Relaxed surfaces of Dy2CF2 (P-3m1)

Miller indices refer to the conventional cell with roughly a = 3.6 Å, c = 6.3 Å. A slab's termination, or an adsorbate's site, needn't be the most stable one. Unless it was free, the lattice is the bulk crystal's, which may come from another functional.

A (0001) slab (2 C, 4 Dy and 4 F atoms), relaxed in r2SCAN+rVV10:
10
Lattice="3.648 0 0 -1.824 3.1593 0 0 0 26.4528" pbc="T T F"
F 0 2.106 7.652
Dy 1.824 1.053 8.752
C 0 0 10.107
Dy 0 2.106 11.451
F 1.824 1.053 12.536
F 0 2.106 13.917
Dy 1.824 1.053 15.001
C 0 0 16.346
Dy 0 2.106 17.701
F 1.824 1.053 18.8

A (01-11) slab (6 C, 12 Dy and 12 F atoms), relaxed in r2SCAN+rVV10:
30
Lattice="3.648 0 0 -1.824 7.0051 0 0 0 31.0063" pbc="T T F"
F 1.824 3.924 7.559
Dy 0 5.329 8.238
C 1.824 6.944 8.598
Dy 1.824 1.649 8.774
F 0 3.108 9.213
F 0 5.265 10.478
Dy 1.824 6.748 10.959
C 1.824 1.435 11.262
Dy 0 3.093 11.6
F 1.824 4.547 12.061
F 1.824 6.74 13.329
Dy 1.824 1.177 13.763
C 0 2.851 14.091
Dy 1.824 4.53 14.425
F 0 5.966 14.884
F 1.824 1.158 16.122
Dy 0 2.595 16.581
C 1.824 4.273 16.915
Dy 0 5.948 17.244
F 0 0.384 17.677
F 0 2.577 18.945
Dy 1.824 4.031 19.406
C 0 5.689 19.744
Dy 0 0.376 20.047
F 1.824 1.859 20.529
F 1.824 4.016 21.793
Dy 0 5.475 22.232
C 0 0.181 22.409
Dy 1.824 1.795 22.768
F 0 3.2 23.447

A (01-13) slab (6 C, 12 Dy and 12 F atoms), relaxed in r2SCAN+rVV10:
30
Lattice="3.648 0 0 -1.824 11.3543 0 0 0 25.776" pbc="T T F"
F 0 3.112 7.681
Dy 1.824 1.636 8.138
C 0 0.076 8.739
Dy 0 9.837 9.187
F 1.824 8.372 9.283
F 1.824 5.626 9.358
Dy 0 4.25 9.743
C 1.824 2.625 10.324
Dy 0 1.023 10.898
F 0 8.354 11.118
F 0 10.842 11.177
Dy 1.824 6.886 11.399
C 0 5.283 12.011
Dy 1.824 3.691 12.567
F 0 2.207 12.912
F 1.824 10.979 12.864
Dy 0 9.495 13.209
C 1.824 7.902 13.765
Dy 0 6.3 14.377
F 1.824 2.343 14.599
F 1.824 4.832 14.658
Dy 0 0.808 14.878
C 0 10.56 15.452
Dy 1.824 8.936 16.033
F 0 7.56 16.418
F 0 4.814 16.493
Dy 1.824 3.349 16.589
C 0 1.755 17.037
Dy 1.824 0.196 17.638
F 1.824 10.074 18.095

A (01-12) slab (6 C, 12 Dy and 12 F atoms), relaxed in r2SCAN+rVV10:
30
Lattice="3.648 0 0 0 8.8891 0 0 0 26.9428" pbc="T T F"
F 0 3.05 7.572
Dy 1.824 1.621 7.8
F 0 5.74 8.068
C 0 8.849 8.15
Dy 1.824 7.238 8.291
Dy 0 3.968 9.795
F 1.824 5.468 9.873
C 1.824 2.27 10.106
Dy 0 0.556 10.425
F 1.824 7.902 10.445
Dy 1.824 6.191 12.157
F 0 7.731 12.164
C 0 4.521 12.322
Dy 1.824 2.831 12.531
F 0 1.344 12.63
F 1.824 0.995 14.313
Dy 0 8.398 14.412
C 1.824 6.707 14.621
F 1.824 3.497 14.779
Dy 0 5.038 14.786
Dy 1.824 1.784 16.518
F 0 3.327 16.497
C 0 0.07 16.837
F 0 5.76 17.069
Dy 1.824 7.26 17.148
Dy 0 3.991 18.652
C 1.824 2.38 18.793
F 1.824 5.489 18.875
Dy 0 0.718 19.143
F 1.824 8.179 19.371

A (12-32) slab (20 C, 40 Dy and 40 F atoms), relaxed in r2SCAN+rVV10:
100
Lattice="9.6518 0 0 -4.1365 13.3857 0 0 0 26.4949" pbc="T T F"
F 4.349 2.604 7.722
Dy 5.103 7.848 7.836
F 6.764 9.253 7.779
C -3.625 13.37 7.916
Dy 2.199 1.376 7.961
F 3.193 6.657 7.99
F 2.143 3.727 8.635
F 0.729 8.566 8.588
Dy -2.578 11.581 8.617
Dy 4.16 4.725 8.821
F 7.538 2.22 8.889
C 6.196 6.288 8.885
C -0.588 13.04 8.985
Dy 5.52 0.975 9.05
Dy -1.31 7.633 9.075
F 4.223 8.709 9.585
Dy 8.949 0.523 9.72
F -1.203 9.861 9.765
Dy 0.738 11.209 9.777
F 5.516 3.329 9.872
Dy 7.612 4.417 9.879
Dy 1.943 7.221 10.001
C 2.669 12.591 10.034
F 1.381 1.781 10.07
C -0.066 5.946 10.071
F 2.05 9.483 10.79
Dy 4.1 10.798 10.848
F -0.687 2.929 10.939
Dy 1.351 4.017 10.873
C 3.433 5.444 10.953
C -3.439 12.031 10.997
Dy 2.727 0.139 11.112
F -2.098 7.984 11.132
F 4.834 1.334 11.18
Dy 5.521 6.797 11.221
F 5.434 9.074 11.903
Dy -2.083 10.292 11.945
F 2.756 2.483 12.003
Dy 4.816 3.587 12.127
C 6.877 5.026 12.148
C 0.006 11.653 12.138
F 1.453 7.546 12.209
Dy 2.104 13.127 12.236
F 8.282 0.872 12.267
Dy -0.675 6.386 12.34
F 6.218 2.033 13.138
F -0.651 8.682 13.097
Dy 1.407 9.872 13.071
Dy 8.293 3.127 13.22
C 3.444 11.231 13.205
C 0.693 4.586 13.29
Dy 5.495 12.691 13.275
F 2.055 0.399 13.357
Dy 2.729 5.946 13.424
F 4.788 7.136 13.398
F -0.009 1.56 14.228
Dy 4.811 9.432 14.154
Dy 2.032 2.691 14.258
F 2.684 8.272 14.286
C -2.74 10.792 14.347
C 4.131 4.165 14.356
Dy -0.679 12.231 14.368
Dy 6.219 5.526 14.55
F 1.38 13.335 14.492
F -1.297 6.743 14.592
F 3.439 1.098 15.314
Dy -1.385 9.021 15.274
Dy 5.546 2.293 15.382
F 6.235 7.834 15.363
C 7.576 3.787 15.498
C 0.704 10.374 15.542
Dy 0.036 5.019 15.647
Dy 2.786 11.801 15.622
F 4.824 12.888 15.556
F 2.087 6.335 15.705
F 6.892 0.651 16.425
C 4.203 9.872 16.424
C 1.468 3.227 16.461
Dy 2.193 8.597 16.494
Dy -3.476 11.401 16.616
F -1.379 12.488 16.623
Dy 3.399 4.609 16.718
F 5.34 5.956 16.73
Dy 8.976 1.909 16.775
F -0.087 7.109 16.91
Dy 2.753 1.457 17.444
Dy 5.446 8.185 17.419
C 4.724 2.778 17.51
F 0.735 0.212 17.605
C -2.06 9.529 17.61
Dy -0.024 11.093 17.674
Dy 6.714 4.237 17.878
F 3.407 7.252 17.907
F 1.993 12.091 17.86
Dy 6.074 1.056 18.534
F 0.943 9.161 18.505
C 7.762 2.447 18.579
F 7.024 6.565 18.715
Dy -0.966 7.97 18.659
F -0.212 13.214 18.773

A (02-21) slab (7 C, 14 Dy and 14 F atoms), relaxed in r2SCAN+rVV10:
35
Lattice="3.648 0 0 -1.824 12.8975 0 0 0 25.91" pbc="T T F"
Dy 0 5.355 7.9
F 0 3.211 8.2
F 0 10.697 8.333
C 1.824 6.731 8.461
Dy 0 8.444 9.082
Dy 1.824 12.034 9.353
F 1.824 9.644 9.795
C 1.824 0.565 10.006
F 0 4.852 10.058
Dy 0 2.243 10.387
Dy 1.824 6.034 10.78
F 1.824 3.592 11.189
C 0 7.672 11.412
F 1.824 11.469 11.521
Dy 1.824 9.178 12.122
Dy 1.824 0.01 12.338
F 0 10.493 12.923
C 0 1.548 12.955
F 1.824 5.5 12.987
Dy 1.824 3.086 13.572
Dy 0 6.815 13.788
F 0 4.524 14.389
C 1.824 8.321 14.498
F 0 12.401 14.721
Dy 0 9.959 15.13
Dy 0 0.853 15.523
C 1.824 2.531 15.904
F 1.824 11.141 15.852
F 0 6.349 16.115
Dy 0 3.959 16.557
Dy 1.824 7.549 16.828
C 0 9.262 17.449
F 1.824 5.296 17.577
F 1.824 12.782 17.71
Dy 1.824 10.638 18.01
